Relaxed structures from a DFT study of PH3 adsorbed on bare monoclinic HfO2(-111)

They can include metastable forms and reference structures, such as a clean host or a free molecule. Learned potentials proposed many of the starting structures, and made any amorphous part.

A slab (H3Hf36O72P), relaxed in r2SCAN+rVV10 with the first 36 atoms held:
112
Lattice="11.8704 0 0 -4.9449 11.0328 0 0 0 26" pbc="T T F"
O 7.925 3.174 5
O 2.319 6.852 5
O -3.286 10.529 5
O 10.59 0.415 5.448
O 4.985 4.093 5.448
O -0.62 7.771 5.448
O 4.385 0.5 5.553
O -1.22 4.177 5.553
O 5.045 7.855 5.553
O 8.164 0.628 5.949
Hf 9.442 2.306 5.904
O 2.559 4.306 5.949
Hf 3.837 5.984 5.904
O -3.046 7.983 5.949
Hf -1.768 9.662 5.904
O 1.771 1.988 6.135
O 8.036 5.665 6.135
O 2.431 9.343 6.135
Hf 3.791 2.556 6.16
Hf -1.815 6.234 6.16
Hf 4.451 9.911 6.16
Hf 6.25 0.095 6.445
Hf 0.579 0.316 6.425
Hf 0.645 3.773 6.445
Hf 6.844 3.994 6.425
Hf 6.91 7.45 6.445
Hf 1.239 7.671 6.425
O 5.826 2.099 6.943
O 0.221 5.776 6.943
O 6.486 9.454 6.943
O -0.571 2.208 7.154
O 5.695 5.886 7.154
O 0.089 9.564 7.154
O 8.513 3.061 7.492
O 2.908 6.738 7.492
O -2.697 10.416 7.492
O 3.733 2.896 8.133
O -1.868 6.568 8.131
O 4.399 10.252 8.129
O 6.634 0.182 8.497
O 1.036 3.858 8.5
O 7.297 7.536 8.495
O 0.228 0.265 8.735
O 6.491 3.943 8.732
O 0.884 7.615 8.735
Hf 5.476 2.031 9.044
Hf -0.114 5.697 9.033
Hf 6.146 9.379 9.031
O 4.212 0.428 9.196
O -1.391 4.109 9.193
O 4.873 7.788 9.19
Hf -0.283 2.243 9.273
Hf 5.977 5.917 9.273
Hf 0.373 9.595 9.27
Hf 8.54 3.54 9.497
Hf 2.933 7.218 9.497
Hf -2.672 10.893 9.5
O 9.647 1.671 9.579
O 4.039 5.353 9.583
O -1.569 9.023 9.574
Hf 8.371 0.079 9.735
Hf -2.838 7.431 9.739
Hf 2.784 3.747 9.764
O 8.024 5.516 10.046
O 2.421 9.198 10.034
O 1.76 1.839 10.056
O 7.226 1.92 10.271
O 1.617 5.59 10.284
O -3.994 9.27 10.277
O -1.091 6.557 10.646
O 5.173 10.235 10.645
O 4.514 2.878 10.655
O -0.259 2.732 11.282
O 6.005 6.413 11.28
O 0.397 10.068 11.279
O 8.829 3.573 11.618
O 3.21 7.265 11.612
O -2.391 10.914 11.613
O 8.03 0.004 11.826
O -3.18 7.359 11.831
O 2.443 3.686 11.869
Hf 1.406 1.783 12.346
Hf 7.604 2.008 12.316
Hf 7.669 5.464 12.339
Hf 1.994 5.698 12.331
Hf 2.067 9.145 12.342
Hf -3.606 9.36 12.327
O 0.212 0.118 12.627
O 6.485 3.793 12.604
Hf -1.149 6.901 12.615
O 0.869 7.476 12.637
Hf 5.12 10.583 12.612
Hf 4.457 3.211 12.693
O 5.694 1.466 12.825
O 0.084 5.158 12.848
Hf -1.192 3.477 12.869
Hf 5.065 7.163 12.862
O 6.355 8.838 12.85
Hf -0.536 10.82 12.865
O 9.465 1.605 13.225
O -1.744 8.956 13.23
O 3.251 1.64 13.329
O 3.84 5.349 13.253
O -2.348 5.364 13.331
O 3.925 9.046 13.327
O 0.323 2.602 13.776
O 6.576 6.271 13.776
O 0.986 9.958 13.775
P 4.919 3.62 15.454
H 5.747 4.728 15.718
H 3.812 3.98 16.249
H 5.496 2.692 16.351

A slab (H3Hf36O72P), relaxed in r2SCAN+rVV10 with the first 36 atoms held:
112
Lattice="11.8704 0 0 -4.9449 11.0328 0 0 0 26" pbc="T T F"
O 7.925 3.174 5
O 2.319 6.852 5
O -3.286 10.529 5
O 10.59 0.415 5.448
O 4.985 4.093 5.448
O -0.62 7.771 5.448
O 4.385 0.5 5.553
O -1.22 4.177 5.553
O 5.045 7.855 5.553
O 8.164 0.628 5.949
Hf 9.442 2.306 5.904
O 2.559 4.306 5.949
Hf 3.837 5.984 5.904
O -3.046 7.983 5.949
Hf -1.768 9.662 5.904
O 1.771 1.988 6.135
O 8.036 5.665 6.135
O 2.431 9.343 6.135
Hf 3.791 2.556 6.16
Hf -1.815 6.234 6.16
Hf 4.451 9.911 6.16
Hf 6.25 0.095 6.445
Hf 0.579 0.316 6.425
Hf 0.645 3.773 6.445
Hf 6.844 3.994 6.425
Hf 6.91 7.45 6.445
Hf 1.239 7.671 6.425
O 5.826 2.099 6.943
O 0.221 5.776 6.943
O 6.486 9.454 6.943
O -0.571 2.208 7.154
O 5.695 5.886 7.154
O 0.089 9.564 7.154
O 8.513 3.061 7.492
O 2.908 6.738 7.492
O -2.697 10.416 7.492
O 3.734 2.897 8.133
O -1.868 6.568 8.131
O 4.399 10.252 8.129
O 6.634 0.182 8.497
O 1.037 3.858 8.5
O 7.297 7.536 8.495
O 0.228 0.265 8.735
O 6.491 3.943 8.732
O 0.884 7.615 8.735
Hf 5.476 2.031 9.044
Hf -0.114 5.697 9.032
Hf 6.146 9.379 9.031
O 4.212 0.428 9.195
O -1.391 4.109 9.193
O 4.873 7.788 9.19
Hf -0.283 2.243 9.273
Hf 5.977 5.917 9.273
Hf 0.373 9.595 9.27
Hf 8.54 3.54 9.497
Hf 2.933 7.218 9.497
Hf -2.671 10.893 9.5
O 9.647 1.671 9.58
O 4.039 5.353 9.583
O -1.569 9.023 9.575
Hf 8.37 0.079 9.735
Hf -2.838 7.431 9.739
Hf 2.784 3.748 9.764
O 8.024 5.516 10.046
O 2.421 9.198 10.034
O 1.76 1.84 10.056
O 7.225 1.92 10.271
O 1.617 5.59 10.284
O -3.993 9.27 10.277
O -1.091 6.557 10.646
O 5.173 10.235 10.645
O 4.514 2.877 10.655
O -0.259 2.733 11.282
O 6.005 6.414 11.279
O 0.398 10.069 11.28
O 8.829 3.574 11.618
O 3.21 7.266 11.612
O -2.391 10.914 11.613
O 8.03 0.004 11.826
O -3.18 7.36 11.832
O 2.443 3.686 11.869
Hf 1.406 1.784 12.345
Hf 7.604 2.008 12.316
Hf 7.669 5.464 12.339
Hf 1.995 5.699 12.331
Hf 2.067 9.145 12.342
Hf -3.606 9.36 12.327
O 0.212 0.118 12.626
O 6.485 3.793 12.603
Hf -1.149 6.901 12.615
O 0.869 7.476 12.636
Hf 5.12 10.584 12.612
Hf 4.457 3.211 12.692
O 5.694 1.467 12.827
O 0.084 5.158 12.848
Hf -1.192 3.477 12.869
Hf 5.065 7.164 12.861
O 6.355 8.838 12.851
Hf -0.535 10.82 12.865
O 9.466 1.605 13.225
O -1.744 8.956 13.23
O 3.252 1.64 13.329
O 3.84 5.349 13.252
O -2.348 5.365 13.331
O 3.925 9.047 13.327
O 0.323 2.602 13.776
O 6.576 6.271 13.776
O 0.986 9.958 13.775
P 4.907 3.629 15.456
H 5.735 4.737 15.72
H 3.792 3.998 16.235
H 5.472 2.707 16.366

A slab (H3Hf36O72P), relaxed in r2SCAN+rVV10 with the first 36 atoms held:
112
Lattice="11.8704 0 0 -4.9449 11.0328 0 0 0 26" pbc="T T F"
O 7.925 3.174 5
O 2.319 6.852 5
O -3.286 10.529 5
O 10.59 0.415 5.448
O 4.985 4.093 5.448
O -0.62 7.771 5.448
O 4.385 0.5 5.553
O -1.22 4.177 5.553
O 5.045 7.855 5.553
O 8.164 0.628 5.949
Hf 9.442 2.306 5.904
O 2.559 4.306 5.949
Hf 3.837 5.984 5.904
O -3.046 7.983 5.949
Hf -1.768 9.662 5.904
O 1.771 1.988 6.135
O 8.036 5.665 6.135
O 2.431 9.343 6.135
Hf 3.791 2.556 6.16
Hf -1.815 6.234 6.16
Hf 4.451 9.911 6.16
Hf 6.25 0.095 6.445
Hf 0.579 0.316 6.425
Hf 0.645 3.773 6.445
Hf 6.844 3.994 6.425
Hf 6.91 7.45 6.445
Hf 1.239 7.671 6.425
O 5.826 2.099 6.943
O 0.221 5.776 6.943
O 6.486 9.454 6.943
O -0.571 2.208 7.154
O 5.695 5.886 7.154
O 0.089 9.564 7.154
O 8.513 3.061 7.492
O 2.908 6.738 7.492
O -2.697 10.416 7.492
O 3.736 2.888 8.132
O -1.87 6.571 8.132
O 4.396 10.245 8.129
O 6.633 0.182 8.496
O 1.031 3.857 8.497
O 7.297 7.536 8.498
O 0.226 0.261 8.733
O 6.491 3.94 8.733
O 0.885 7.616 8.733
Hf 5.485 2.022 9.033
Hf -0.12 5.701 9.032
Hf 6.149 9.378 9.034
O 4.213 0.429 9.207
O -1.39 4.107 9.199
O 4.878 7.783 9.208
Hf -0.287 2.238 9.274
Hf 5.978 5.914 9.274
Hf 0.374 9.593 9.273
Hf 8.539 3.539 9.499
Hf 2.934 7.214 9.499
Hf -2.674 10.887 9.504
O 9.641 1.673 9.573
O 4.034 5.345 9.567
O -1.566 9.024 9.576
Hf 8.37 0.078 9.738
Hf 2.766 3.752 9.742
Hf -2.841 7.434 9.748
O 1.762 1.833 10.046
O 8.029 5.517 10.045
O 2.424 9.191 10.039
O 7.22 1.92 10.278
O 1.615 5.594 10.279
O -3.988 9.273 10.285
O 4.52 2.889 10.646
O -1.091 6.562 10.643
O 5.17 10.252 10.63
O -0.263 2.714 11.284
O 5.993 6.353 11.287
O 0.407 10.072 11.28
O 8.819 3.572 11.622
O 3.221 7.243 11.619
O -2.395 10.917 11.632
O 8.032 0 11.829
O 2.426 3.674 11.831
O -3.184 7.357 11.84
Hf 1.407 1.778 12.347
Hf 7.609 2.006 12.331
Hf 2.004 5.677 12.331
Hf 2.072 9.136 12.35
Hf 7.675 5.457 12.351
Hf -3.604 9.357 12.355
O 0.205 0.11 12.631
Hf 4.463 3.217 12.618
Hf -1.135 6.896 12.611
O 0.885 7.462 12.638
Hf 5.115 10.571 12.6
O 6.486 3.788 12.666
O 6.325 8.815 12.74
O 5.694 1.47 12.823
O 0.093 5.144 12.833
Hf -1.19 3.467 12.874
Hf 5.069 7.146 12.86
Hf -0.523 10.821 12.866
O 9.469 1.603 13.224
O 3.865 5.271 13.228
O -1.691 8.937 13.193
O 3.267 1.679 13.327
O -2.337 5.361 13.332
O 3.925 9.037 13.336
O 0.327 2.594 13.776
O 6.601 6.303 13.778
O 0.995 9.959 13.774
H 7.991 8.081 14.804
H -3.564 10.162 14.859
P -3.656 9.084 15.791
H 6.82 9.295 15.97
